Relaxed structures from a DFT study of Th at the coincidence interface of Ir(111) with β-Si3N4(0001)

They can include metastable forms and reference structures, such as a clean host or a free molecule. Learned potentials proposed many of the starting structures, and made any amorphous part.

A periodic cell (Ir124N96Si72Th), relaxed in r2SCAN with the first 67 atoms held:
293
Lattice="13.5935 0 0 -6.7967 11.7723 0 -0.6622 -0.2067 22.9038" pbc="T T T"
Ir -0.175 1.789 1.442
Ir 5.171 1.795 1.435
Ir 10.735 1.868 1.389
Ir 0.954 4.197 1.37
Ir -2.969 6.338 1.383
Ir -3.002 11.196 1.44
Ir -0.253 11.193 1.434
Ir 9.219 4.051 1.47
Ir 7.773 6.46 1.53
Ir -0.32 6.565 1.455
Ir 2.485 6.605 1.521
Ir 5.256 11.116 1.526
Ir -1.621 4.132 1.635
Ir 3.691 4.161 1.587
Ir 6.486 4.155 1.584
Ir -4.312 8.729 1.578
Ir 1.13 8.877 1.57
Ir 3.842 8.855 1.643
Ir -5.702 11.151 1.582
Ir 2.544 11.29 1.57
Ir 2.469 1.737 1.694
Ir 7.839 1.787 1.68
Ir 5.148 6.513 1.658
Ir 6.515 8.815 1.656
Ir -1.596 8.893 1.679
Si 2.797 -0.15 20.997
N 4.523 0.003 20.964
N 11.264 1.145 21
N 2.027 1.412 20.97
N 6.979 1.462 20.963
Si 5.244 1.575 20.997
N 0.154 5.288 21.009
N 8.917 5.367 21.014
N -2.249 8.92 20.965
N 1.953 9.21 21.017
N 6.962 9.413 21.047
Si -1.275 10.36 20.984
Si -1.239 2.528 21.108
Si 9.57 3.732 21.108
N 4.636 4.958 21.062
Si -1.589 5.54 21.111
Si 5.614 6.447 21.135
Si 2.742 7.613 21.112
Si 5.185 9.518 21.121
N -2.284 3.933 21.216
N 4.514 7.858 21.194
N 8.872 -0.081 22.366
Si 10.645 0.282 22.378
Si 7.887 1.444 22.43
Si 1.595 2.211 22.436
N 4.719 2.359 22.413
N 2.426 3.825 22.381
Si 4.23 4.003 22.446
Si 1.222 5.179 22.379
Si 8.481 6.345 22.387
N 6.786 6.453 22.375
N 2.162 6.594 22.355
N -4.546 8.063 22.375
Si -2.733 8.147 22.429
Si -5.604 9.538 22.435
Si 1.342 10.043 22.408
N -0.333 10.408 22.403
N 4.593 10.528 22.363
N -4.419 10.777 22.409
N -0.151 2.511 22.5
N 9.013 2.805 22.5
N -2.12 6.487 22.5
Ir 11.992 1.026 3.637
Ir 1.082 5.692 3.629
Ir 9.286 5.685 3.647
Ir 3.87 0.973 3.741
Ir 6.505 0.971 3.746
Ir 5.161 3.341 3.749
Ir 1.121 10.443 3.736
Ir -1.606 10.469 3.737
Ir 1.087 0.991 3.796
Ir 9.287 1.034 3.806
Ir 2.445 3.339 3.83
Ir -0.248 3.352 3.805
Ir 7.917 3.363 3.786
Ir 10.632 3.363 3.803
Ir -1.6 5.7 3.787
Ir 3.783 5.702 3.78
Ir 6.539 5.677 3.784
Ir -2.954 8.029 3.806
Ir -0.24 8.05 3.782
Ir 7.918 8.023 3.764
Ir 2.446 8.069 3.774
Ir 5.179 8.056 3.821
Ir -4.309 10.389 3.758
Ir 3.84 10.442 3.769
Ir 6.567 10.424 3.794
Ir 7.926 0.217 5.935
Ir -4.332 7.263 5.949
Ir -0.25 0.193 6.026
Ir 2.465 0.211 5.974
Ir 5.201 0.206 6.002
Ir 10.653 0.209 5.964
Ir -1.606 2.541 5.969
Ir 1.104 2.549 5.998
Ir 3.836 2.55 5.977
Ir 6.569 2.561 5.974
Ir 9.286 2.582 6.005
Ir -2.962 4.934 5.987
Ir -0.223 4.916 5.978
Ir 2.47 4.932 5.977
Ir 5.17 4.899 5.972
Ir 7.908 4.937 5.985
Ir -1.583 7.258 5.974
Ir 1.14 7.273 5.989
Ir 3.816 7.273 6.009
Ir 6.546 7.26 6.005
Ir -5.67 9.62 5.965
Ir -2.959 9.62 5.957
Ir -0.239 9.625 5.967
Ir 2.483 9.64 5.972
Ir 5.208 9.625 5.999
Ir -2.942 11.168 8.138
Ir 2.502 1.748 8.219
Ir -0.246 1.76 8.241
Ir 5.218 1.773 8.183
Ir 7.939 1.778 8.193
Ir 10.671 1.79 8.203
Ir -1.576 4.145 8.16
Ir 1.122 4.128 8.19
Ir 3.829 4.125 8.181
Ir 6.567 4.12 8.186
Ir 9.288 4.146 8.208
Ir -2.996 6.537 8.214
Ir -0.218 6.507 8.183
Ir 5.184 6.452 8.185
Ir 7.934 6.485 8.219
Ir -4.315 8.831 8.194
Ir -1.582 8.807 8.16
Ir 1.103 8.837 8.152
Ir 3.824 8.825 8.192
Ir 6.558 8.835 8.21
Ir -5.668 11.208 8.222
Ir -0.151 11.227 8.169
Ir 2.516 11.188 8.176
Ir 2.437 6.488 8.348
Ir 5.234 11.175 8.254
Ir -1.437 10.399 10.208
Ir 9.333 0.972 10.327
Ir 2.487 3.31 10.333
Ir -1.655 5.813 10.261
Ir 5.161 7.997 10.328
Ir 3.939 0.904 10.385
Ir -0.221 3.275 10.414
Ir 5.238 3.283 10.414
Ir 7.975 3.346 10.419
Ir 10.701 3.399 10.387
Ir 6.563 5.673 10.405
Ir 7.921 8.06 10.365
Ir -4.297 10.439 10.357
Ir 1.21 10.373 10.353
Ir 3.918 10.37 10.427
Ir 11.956 0.924 10.467
Ir 1.168 1.046 10.465
Ir 6.738 0.969 10.463
Ir 1.019 5.603 10.504
Ir 3.831 5.55 10.474
Ir 9.24 5.789 10.502
Ir -2.907 8.177 10.47
Ir 6.651 10.371 10.484
Ir 2.373 8.004 10.572
Th -0.154 7.909 12.143
N 1.637 9.412 12.16
Si 5.145 1.896 12.409
Si 9.271 3.748 12.434
Si 5.112 9.586 12.434
Si -4.293 11.579 12.445
N 4.221 0.29 12.498
N 11.552 1.039 12.505
N 1.614 1.254 12.492
N 6.736 1.285 12.535
Si -1.212 2.524 12.473
N -2.481 3.775 12.503
Si -1.726 5.389 12.493
Si 5.759 6.322 12.459
Si 3.219 6.913 12.465
N 4.762 7.847 12.464
N -2.353 8.932 12.525
N 6.847 9.568 12.453
Si -1.575 10.559 12.463
N 9.027 5.436 12.554
N 0.064 5.493 12.565
N 4.223 5.425 12.665
N 9.002 0.068 13.692
Si 1.473 10.253 13.684
Si 10.783 0.226 13.789
Si 7.888 1.433 13.787
Si 1.409 2.301 13.813
N 2.166 3.917 13.766
N 2.123 6.806 13.839
N -4.679 7.907 13.797
Si -5.701 9.358 13.802
N -0.36 10.304 13.772
N -0.288 2.644 13.94
N 4.686 2.668 13.894
N 8.865 2.892 13.886
Si 3.881 4.206 13.893
Si 1.117 5.303 13.886
Si 8.334 6.263 13.864
N -2.086 6.48 13.869
Si -2.957 8.07 13.868
N 4.577 10.349 13.903
N -4.602 10.701 13.909
N 6.589 6.322 13.952
N 4.463 0.039 15.223
N 4.446 7.856 15.239
N 1.916 9.32 15.163
N 11.268 1.073 15.274
N 6.941 1.449 15.281
N 1.954 1.462 15.27
Si 5.188 1.679 15.273
Si -1.311 2.53 15.323
Si 9.466 3.763 15.294
N -2.358 3.964 15.276
N 4.428 5.025 15.343
N 0.147 5.407 15.332
N 8.802 5.397 15.322
Si -1.621 5.578 15.328
Si 5.51 6.423 15.33
Si 2.672 7.71 15.254
N -2.348 8.903 15.299
N 6.922 9.322 15.28
Si 5.16 9.487 15.296
Si -1.313 10.349 15.269
Si -4.106 11.619 15.285
N 9.002 0.016 16.673
Si 10.768 0.204 16.706
Si 7.958 1.454 16.697
Si 1.477 2.33 16.711
N -0.293 2.503 16.749
N 4.713 2.526 16.728
N 8.99 2.902 16.74
N 2.202 3.956 16.726
Si 1.166 5.399 16.743
Si 8.28 6.248 16.742
N 2.179 6.859 16.709
N -4.603 7.873 16.726
Si -2.84 8.054 16.739
Si -5.651 9.309 16.711
Si 1.481 10.17 16.657
N -0.288 10.325 16.68
N 4.692 10.35 16.741
N -4.61 10.755 16.718
Si 3.968 4.138 16.763
N -2.091 6.442 16.764
N 6.509 6.417 16.76
N 4.487 0.016 18.118
N 11.295 1.052 18.15
N 1.977 1.455 18.14
N 6.985 1.467 18.145
Si 5.211 1.639 18.149
N 1.982 9.298 18.11
Si -1.265 10.352 18.135
Si -4.08 11.604 18.145
Si -1.27 2.5 18.196
Si 9.516 3.756 18.184
N -2.311 3.94 18.208
N 4.5 4.988 18.196
N 0.18 5.406 18.177
N 8.776 5.369 18.169
Si -1.589 5.561 18.201
Si 5.532 6.437 18.21
Si 2.721 7.683 18.164
N 4.484 7.867 18.19
N -2.3 8.902 18.156
N 6.967 9.326 18.168
Si 5.198 9.49 18.187
N 9.038 0.004 19.611
Si 10.802 0.198 19.59
Si 8.001 1.452 19.57
Si 1.507 2.322 19.585
N -0.266 2.486 19.631
N 4.733 2.501 19.587
N 9.029 2.902 19.631
N 2.241 3.947 19.643
Si 4.022 4.122 19.633
Si 1.19 5.383 19.599
Si 8.307 6.233 19.608
N -2.062 6.419 19.643
N 6.547 6.435 19.629
N 2.236 6.812 19.602
N -4.574 7.862 19.635
Si -2.802 8.036 19.589
Si -5.62 9.317 19.604
Si 1.511 10.146 19.572
N -0.249 10.335 19.554
N 4.712 10.349 19.621
N -4.568 10.742 19.578

A periodic cell (Ir125N96Si72Th), relaxed in r2SCAN with the first 67 atoms held:
294
Lattice="13.5935 0 0 -6.7967 11.7723 0 -0.6622 -0.2067 22.9038" pbc="T T T"
Ir -0.175 1.789 1.442
Ir 5.171 1.795 1.435
Ir 10.735 1.868 1.389
Ir 0.954 4.197 1.37
Ir -2.969 6.338 1.383
Ir -3.002 11.196 1.44
Ir -0.253 11.193 1.434
Ir 9.219 4.051 1.47
Ir 7.773 6.46 1.53
Ir -0.32 6.565 1.455
Ir 2.485 6.605 1.521
Ir 5.256 11.116 1.526
Ir -1.621 4.132 1.635
Ir 3.691 4.161 1.587
Ir 6.486 4.155 1.584
Ir -4.312 8.729 1.578
Ir 1.13 8.877 1.57
Ir 3.842 8.855 1.643
Ir -5.702 11.151 1.582
Ir 2.544 11.29 1.57
Ir 2.469 1.737 1.694
Ir 7.839 1.787 1.68
Ir 5.148 6.513 1.658
Ir 6.515 8.815 1.656
Ir -1.596 8.893 1.679
Si 2.797 -0.15 20.997
N 4.523 0.003 20.964
N 11.264 1.145 21
N 2.027 1.412 20.97
N 6.979 1.462 20.963
Si 5.244 1.575 20.997
N 0.154 5.288 21.009
N 8.917 5.367 21.014
N -2.249 8.92 20.965
N 1.953 9.21 21.017
N 6.962 9.413 21.047
Si -1.275 10.36 20.984
Si -1.239 2.528 21.108
Si 9.57 3.732 21.108
N 4.636 4.958 21.062
Si -1.589 5.54 21.111
Si 5.614 6.447 21.135
Si 2.742 7.613 21.112
Si 5.185 9.518 21.121
N -2.284 3.933 21.216
N 4.514 7.858 21.194
N 8.872 -0.081 22.366
Si 10.645 0.282 22.378
Si 7.887 1.444 22.43
Si 1.595 2.211 22.436
N 4.719 2.359 22.413
N 2.426 3.825 22.381
Si 4.23 4.003 22.446
Si 1.222 5.179 22.379
Si 8.481 6.345 22.387
N 6.786 6.453 22.375
N 2.162 6.594 22.355
N -4.546 8.063 22.375
Si -2.733 8.147 22.429
Si -5.604 9.538 22.435
Si 1.342 10.043 22.408
N -0.333 10.408 22.403
N 4.593 10.528 22.363
N -4.419 10.777 22.409
N -0.151 2.511 22.5
N 9.013 2.805 22.5
N -2.12 6.487 22.5
Ir 11.991 1.024 3.636
Ir 1.081 5.69 3.63
Ir 9.284 5.682 3.644
Ir 3.869 0.972 3.74
Ir 6.503 0.973 3.745
Ir 5.159 3.341 3.75
Ir -4.317 10.391 3.741
Ir 1.121 10.444 3.736
Ir -1.608 10.47 3.734
Ir 1.087 0.99 3.799
Ir 9.287 1.031 3.805
Ir -0.248 3.337 3.782
Ir 2.443 3.336 3.831
Ir 7.915 3.362 3.785
Ir 10.631 3.36 3.807
Ir -1.604 5.693 3.78
Ir 3.784 5.702 3.779
Ir 6.537 5.675 3.783
Ir -2.957 8.028 3.801
Ir -0.241 8.046 3.769
Ir 7.917 8.023 3.763
Ir 2.448 8.07 3.767
Ir 5.179 8.056 3.825
Ir 3.85 10.45 3.754
Ir 6.566 10.421 3.799
Ir 7.924 0.218 5.932
Ir -4.338 7.259 5.94
Ir -1.591 7.251 5.947
Ir -2.976 9.629 5.934
Ir -0.241 9.631 5.941
Ir 2.489 9.641 5.949
Ir -0.254 0.19 6.024
Ir 2.464 0.208 5.976
Ir 5.199 0.211 6.003
Ir 10.651 0.203 5.968
Ir -1.604 2.542 5.971
Ir 1.1 2.549 6.001
Ir 3.832 2.551 5.977
Ir 6.566 2.561 5.976
Ir 9.282 2.577 6
Ir -2.969 4.928 5.98
Ir -0.224 4.9 5.953
Ir 2.471 4.931 5.975
Ir 5.167 4.899 5.974
Ir 7.904 4.933 5.986
Ir 1.145 7.269 5.964
Ir 3.817 7.27 6.007
Ir 6.545 7.257 6.004
Ir -5.672 9.618 5.969
Ir 5.204 9.623 6.002
Ir -0.234 6.464 8.103
Ir -1.612 8.836 8.084
Ir 1.128 8.845 8.109
Ir -2.948 11.17 8.133
Ir 2.498 1.749 8.225
Ir -0.245 1.751 8.243
Ir 5.213 1.776 8.183
Ir 7.939 1.776 8.192
Ir 10.669 1.784 8.206
Ir -1.583 4.14 8.155
Ir 1.117 4.137 8.19
Ir 3.822 4.124 8.183
Ir 6.565 4.117 8.189
Ir 9.285 4.138 8.208
Ir -3 6.519 8.195
Ir 5.181 6.452 8.189
Ir 7.934 6.481 8.209
Ir -4.306 8.82 8.19
Ir 3.82 8.823 8.187
Ir 6.555 8.828 8.221
Ir -5.67 11.203 8.227
Ir -0.157 11.232 8.165
Ir 2.507 11.18 8.173
Ir 5.234 11.173 8.261
Ir 2.438 6.489 8.367
Ir -0.251 8.028 10.189
Ir -1.47 10.402 10.207
Ir 9.326 0.952 10.323
Ir 2.465 3.334 10.332
Ir -1.636 5.794 10.265
Ir 5.135 7.99 10.338
Ir 7.948 8.048 10.348
Ir 3.929 0.911 10.384
Ir -0.218 3.27 10.417
Ir 5.234 3.277 10.414
Ir 7.979 3.343 10.423
Ir 10.701 3.386 10.389
Ir 6.57 5.681 10.406
Ir -4.294 10.424 10.369
Ir 1.214 10.353 10.389
Ir 3.914 10.365 10.444
Ir 11.951 0.92 10.471
Ir 1.172 1.042 10.465
Ir 6.736 0.972 10.459
Ir 3.842 5.543 10.477
Ir 9.239 5.774 10.487
Ir 6.653 10.35 10.481
Ir 1.001 5.601 10.611
Ir 2.376 8.012 10.647
Ir -2.89 8.196 10.565
N 1.685 9.439 12.245
Si 5.157 1.893 12.405
Si 9.28 3.762 12.43
Si 5.095 9.591 12.444
Si -4.275 11.561 12.447
N 4.234 0.292 12.506
N 11.602 1.041 12.519
N 1.605 1.22 12.5
N 6.752 1.294 12.537
Si -1.189 2.539 12.475
N -2.472 3.777 12.512
Si -1.728 5.395 12.49
Si 5.776 6.321 12.459
Si 3.241 6.885 12.482
N 4.772 7.841 12.484
N 6.822 9.623 12.479
Si -1.547 10.569 12.462
N 9.045 5.448 12.556
N 0.066 5.465 12.623
N -2.292 8.94 12.583
N 4.246 5.409 12.67
Th -0.007 7.902 12.909
N 9.04 0.133 13.714
Si 1.542 10.337 13.704
Si 10.821 0.248 13.798
Si 7.893 1.47 13.79
Si 1.417 2.265 13.817
N 2.2 3.869 13.775
N -4.694 7.919 13.797
Si -5.713 9.376 13.802
N -0.328 10.371 13.803
N 4.713 2.665 13.898
N 8.864 2.922 13.888
Si 3.912 4.193 13.897
Si 1.136 5.208 13.916
Si 8.342 6.263 13.863
N -2.1 6.48 13.889
N 2.16 6.746 13.886
Si -2.987 8.091 13.879
N 4.554 10.35 13.921
N -4.581 10.69 13.921
N -0.268 2.663 13.954
N 6.599 6.316 13.957
N 4.464 0.052 15.239
N 1.892 9.296 15.159
N 11.294 1.076 15.289
N 1.953 1.45 15.282
N 6.949 1.458 15.285
Si 5.199 1.686 15.278
Si -1.295 2.533 15.331
Si 9.469 3.769 15.299
N -2.353 3.958 15.286
N 4.44 5.024 15.348
N 0.15 5.424 15.343
N 8.817 5.407 15.326
Si -1.635 5.565 15.342
Si 5.528 6.418 15.334
Si 2.709 7.693 15.279
N 4.465 7.856 15.252
N -2.304 8.896 15.302
N 6.925 9.334 15.289
Si 5.167 9.495 15.304
Si -1.305 10.387 15.284
Si -4.101 11.616 15.294
N 9.008 0.009 16.67
Si 10.777 0.204 16.712
Si 7.965 1.454 16.699
Si 1.482 2.33 16.718
N 4.717 2.53 16.732
N 8.996 2.903 16.741
N 2.205 3.96 16.725
Si 8.292 6.253 16.745
N 2.189 6.859 16.726
N -4.588 7.88 16.722
Si -2.825 8.056 16.747
Si -5.644 9.313 16.715
Si 1.48 10.167 16.67
N -0.283 10.335 16.692
N 4.692 10.349 16.749
N -4.599 10.751 16.725
N -0.284 2.512 16.758
Si 3.974 4.141 16.767
Si 1.173 5.402 16.76
N -2.085 6.44 16.772
N 6.521 6.419 16.765
N 4.491 0.018 18.123
N 1.982 1.456 18.144
N 6.989 1.466 18.145
N 1.983 9.296 18.116
Si -1.263 10.356 18.146
N 11.299 1.054 18.153
Si 5.215 1.641 18.152
Si -1.266 2.501 18.201
Si 9.519 3.756 18.187
N -2.307 3.94 18.211
N 4.504 4.991 18.198
N 0.183 5.409 18.184
N 8.783 5.372 18.171
Si -1.586 5.559 18.21
Si 5.538 6.438 18.214
Si 2.729 7.684 18.178
N 4.49 7.867 18.195
N -2.291 8.903 18.162
N 6.972 9.326 18.169
Si 5.203 9.491 18.192
Si -4.075 11.605 18.151
N 9.04 0.005 19.609
Si 10.805 0.199 19.593
Si 8.003 1.453 19.573
Si 1.509 2.322 19.588
N -0.263 2.487 19.634
N 4.736 2.502 19.587
N 9.03 2.903 19.63
N 2.243 3.947 19.641
Si 4.025 4.123 19.635
Si 1.193 5.382 19.607
Si 8.31 6.233 19.61
N -2.061 6.42 19.645
N 6.55 6.435 19.631
N 2.239 6.81 19.606
N -4.572 7.863 19.633
Si -2.801 8.036 19.593
Si -5.618 9.317 19.607
Si 1.513 10.148 19.579
N -0.246 10.337 19.558
N 4.714 10.35 19.622
N -4.566 10.742 19.579

A periodic cell (Ir124N96Si72Th), relaxed in r2SCAN with the first 67 atoms held:
293
Lattice="13.5935 0 0 -6.7967 11.7723 0 -0.6622 -0.2067 22.9038" pbc="T T T"
Ir -0.175 1.789 1.442
Ir 5.171 1.795 1.435
Ir 10.735 1.868 1.389
Ir 0.954 4.197 1.37
Ir -2.969 6.338 1.383
Ir -3.002 11.196 1.44
Ir -0.253 11.193 1.434
Ir 9.219 4.051 1.47
Ir 7.773 6.46 1.53
Ir -0.32 6.565 1.455
Ir 2.485 6.605 1.521
Ir 5.256 11.116 1.526
Ir -1.621 4.132 1.635
Ir 3.691 4.161 1.587
Ir 6.486 4.155 1.584
Ir -4.312 8.729 1.578
Ir 1.13 8.877 1.57
Ir 3.842 8.855 1.643
Ir -5.702 11.151 1.582
Ir 2.544 11.29 1.57
Ir 2.469 1.737 1.694
Ir 7.839 1.787 1.68
Ir 5.148 6.513 1.658
Ir 6.515 8.815 1.656
Ir -1.596 8.893 1.679
Si 2.797 -0.15 20.997
N 4.523 0.003 20.964
N 11.264 1.145 21
N 2.027 1.412 20.97
N 6.979 1.462 20.963
Si 5.244 1.575 20.997
N 0.154 5.288 21.009
N 8.917 5.367 21.014
N -2.249 8.92 20.965
N 1.953 9.21 21.017
N 6.962 9.413 21.047
Si -1.275 10.36 20.984
Si -1.239 2.528 21.108
Si 9.57 3.732 21.108
N 4.636 4.958 21.062
Si -1.589 5.54 21.111
Si 5.614 6.447 21.135
Si 2.742 7.613 21.112
Si 5.185 9.518 21.121
N -2.284 3.933 21.216
N 4.514 7.858 21.194
N 8.872 -0.081 22.366
Si 10.645 0.282 22.378
Si 7.887 1.444 22.43
Si 1.595 2.211 22.436
N 4.719 2.359 22.413
N 2.426 3.825 22.381
Si 4.23 4.003 22.446
Si 1.222 5.179 22.379
Si 8.481 6.345 22.387
N 6.786 6.453 22.375
N 2.162 6.594 22.355
N -4.546 8.063 22.375
Si -2.733 8.147 22.429
Si -5.604 9.538 22.435
Si 1.342 10.043 22.408
N -0.333 10.408 22.403
N 4.593 10.528 22.363
N -4.419 10.777 22.409
N -0.151 2.511 22.5
N 9.013 2.805 22.5
N -2.12 6.487 22.5
Ir 11.979 1.026 3.633
Ir 1.071 5.692 3.629
Ir 9.274 5.686 3.645
Ir 3.86 0.97 3.738
Ir 6.498 0.969 3.74
Ir -4.332 10.392 3.741
Ir 1.108 10.448 3.736
Ir -1.624 10.468 3.737
Ir 1.071 0.989 3.794
Ir 9.277 1.033 3.816
Ir -0.271 3.342 3.797
Ir 2.422 3.345 3.815
Ir 5.152 3.34 3.753
Ir 7.907 3.365 3.786
Ir 10.615 3.363 3.805
Ir -1.617 5.698 3.779
Ir 3.773 5.708 3.773
Ir 6.527 5.686 3.783
Ir -2.971 8.032 3.806
Ir -0.252 8.046 3.763
Ir 7.906 8.03 3.767
Ir 2.437 8.082 3.775
Ir 5.169 8.063 3.819
Ir 6.549 10.421 3.804
Ir 3.839 10.461 3.762
Ir -4.365 7.263 5.945
Ir -0.264 9.637 5.948
Ir -0.285 0.204 6.015
Ir 2.431 0.215 5.971
Ir 5.166 0.22 5.989
Ir 7.908 0.227 5.951
Ir 10.625 0.208 6.005
Ir -1.617 2.547 5.964
Ir 1.08 2.559 5.998
Ir 3.801 2.559 5.964
Ir 6.528 2.572 5.952
Ir 9.264 2.584 6.015
Ir -2.99 4.931 5.978
Ir -0.246 4.92 5.963
Ir 2.446 4.928 5.96
Ir 5.143 4.908 5.957
Ir 7.883 4.937 5.984
Ir -1.61 7.26 5.951
Ir 1.118 7.271 5.963
Ir 3.795 7.275 5.999
Ir 6.522 7.264 6.009
Ir -5.697 9.624 5.976
Ir -2.995 9.623 5.951
Ir 2.456 9.626 5.95
Ir 5.175 9.633 6.021
Ir -0.25 6.487 8.124
Ir -1.631 8.819 8.108
Ir 1.093 8.833 8.122
Ir -2.995 11.179 8.122
Ir -0.184 11.251 8.142
Ir -0.278 1.761 8.25
Ir 2.47 1.756 8.217
Ir 5.188 1.791 8.165
Ir 7.936 1.802 8.201
Ir 10.616 1.78 8.246
Ir -1.61 4.146 8.155
Ir 1.085 4.144 8.19
Ir 3.798 4.134 8.167
Ir 6.533 4.129 8.17
Ir 9.264 4.145 8.216
Ir -3.044 6.531 8.18
Ir 5.149 6.457 8.169
Ir 7.903 6.52 8.241
Ir -4.347 8.826 8.222
Ir 3.789 8.83 8.188
Ir 6.518 8.838 8.219
Ir -5.712 11.212 8.216
Ir 2.468 11.207 8.164
Ir 2.417 6.488 8.336
Ir 5.162 11.168 8.326
Ir -1.516 10.408 10.164
Ir 6.61 0.969 10.322
Ir 2.451 3.341 10.324
Ir -1.664 5.867 10.255
Ir -0.297 8.018 10.285
Ir 5.094 7.95 10.328
Ir 1.108 10.336 10.323
Ir -4.335 10.448 10.347
Ir 3.891 0.923 10.397
Ir 12.015 0.922 10.433
Ir -0.229 3.264 10.41
Ir 5.211 3.282 10.405
Ir 7.936 3.457 10.383
Ir 10.682 3.506 10.4
Ir 6.513 5.703 10.39
Ir 1.198 1.055 10.502
Ir 3.803 5.555 10.47
Ir 9.213 5.817 10.481
Ir 7.856 8.107 10.463
Ir 6.59 10.407 10.497
Ir 0.971 5.623 10.565
Ir -2.945 8.213 10.614
Ir 3.834 10.288 10.608
Ir 2.311 7.981 10.651
Th 9.28 0.965 11.243
N 2.143 9.664 11.971
Si 5.232 1.835 12.4
N 7.011 9.319 12.376
Si 5.255 9.513 12.44
Si -1.429 10.385 12.432
N 4.356 0.208 12.496
N 11.42 1.129 12.518
N 1.711 1.232 12.503
N 6.885 1.316 12.51
Si -1.221 2.586 12.479
N -2.409 3.909 12.509
Si 9.357 3.853 12.459
N 0.16 5.414 12.523
Si -1.558 5.549 12.5
N 8.985 5.485 12.535
Si 5.79 6.302 12.481
Si 3.23 6.891 12.5
N 4.784 7.814 12.474
N -2.337 8.907 12.503
Si -4.177 11.555 12.453
N 4.261 5.394 12.651
Si 1.533 10.192 13.646
N 9.079 0.063 13.684
Si 1.456 2.291 13.813
N 2.206 3.902 13.774
Si -5.583 9.303 13.819
N -0.246 10.326 13.753
Si 10.911 0.196 13.863
Si 7.901 1.453 13.876
N -0.26 2.578 13.929
N 4.748 2.635 13.874
N 8.94 2.887 13.872
Si 3.921 4.178 13.883
Si 1.165 5.334 13.871
Si 8.384 6.279 13.894
N -2.084 6.426 13.914
N 2.245 6.745 13.908
N -4.569 7.886 13.858
Si -2.82 8.026 13.861
N 4.777 10.355 13.893
N -4.561 10.696 13.911
N 6.635 6.327 13.965
N 2.01 9.319 15.145
N 4.517 0.019 15.22
Si -1.233 10.333 15.242
N 11.333 1.052 15.315
N 2.001 1.45 15.276
N 6.972 1.456 15.323
Si 5.205 1.663 15.278
Si -1.252 2.518 15.336
Si 9.53 3.753 15.313
N -2.307 3.932 15.301
N 4.488 4.998 15.336
N 0.188 5.385 15.325
N 8.837 5.371 15.334
Si -1.578 5.558 15.331
Si 5.558 6.406 15.339
Si 2.738 7.688 15.268
N 4.513 7.851 15.259
N -2.265 8.895 15.294
N 7.003 9.293 15.282
Si 5.253 9.463 15.315
Si -4.058 11.603 15.29
Si 1.53 10.159 16.644
N 9.046 0.01 16.67
Si 10.813 0.186 16.734
Si 8 1.446 16.732
Si 1.523 2.323 16.715
N 4.736 2.514 16.727
N 2.239 3.95 16.73
Si 1.198 5.391 16.736
N 2.217 6.853 16.723
N -4.549 7.858 16.741
Si -2.783 8.046 16.726
Si -5.594 9.291 16.723
N -0.233 10.323 16.674
N 4.745 10.339 16.742
N -4.567 10.743 16.724
N -0.248 2.492 16.762
N 9.031 2.888 16.75
Si 4.001 4.133 16.758
Si 8.324 6.236 16.752
N -2.055 6.425 16.766
N 6.552 6.406 16.772
N 4.517 0.008 18.117
N 2.008 1.449 18.149
N 2.014 9.297 18.11
Si -1.231 10.344 18.124
N 11.324 1.046 18.163
N 7.008 1.462 18.155
Si 5.231 1.632 18.151
Si -1.24 2.497 18.201
Si 9.545 3.75 18.197
N -2.284 3.932 18.218
N 4.527 4.982 18.194
N 0.206 5.398 18.173
N 8.803 5.359 18.181
Si -1.562 5.556 18.202
Si 5.559 6.429 18.213
Si 2.747 7.677 18.173
N 4.511 7.859 18.199
N -2.263 8.896 18.152
N 6.998 9.315 18.167
Si 5.229 9.478 18.193
Si -4.05 11.597 18.15
N 9.052 0.001 19.612
Si 10.816 0.194 19.595
Si 8.014 1.448 19.582
Si 1.522 2.321 19.585
N -0.25 2.484 19.639
N 4.744 2.498 19.584
N 9.042 2.896 19.636
N 2.253 3.945 19.644
Si 4.034 4.121 19.629
Si 1.201 5.38 19.601
Si 8.32 6.232 19.61
N -2.048 6.416 19.641
N 6.561 6.432 19.636
N 2.248 6.81 19.606
N -4.559 7.86 19.639
Si -2.785 8.034 19.582
Si -5.605 9.312 19.61
Si 1.523 10.143 19.57
N -0.235 10.333 19.556
N 4.726 10.345 19.619
N -4.554 10.738 19.58
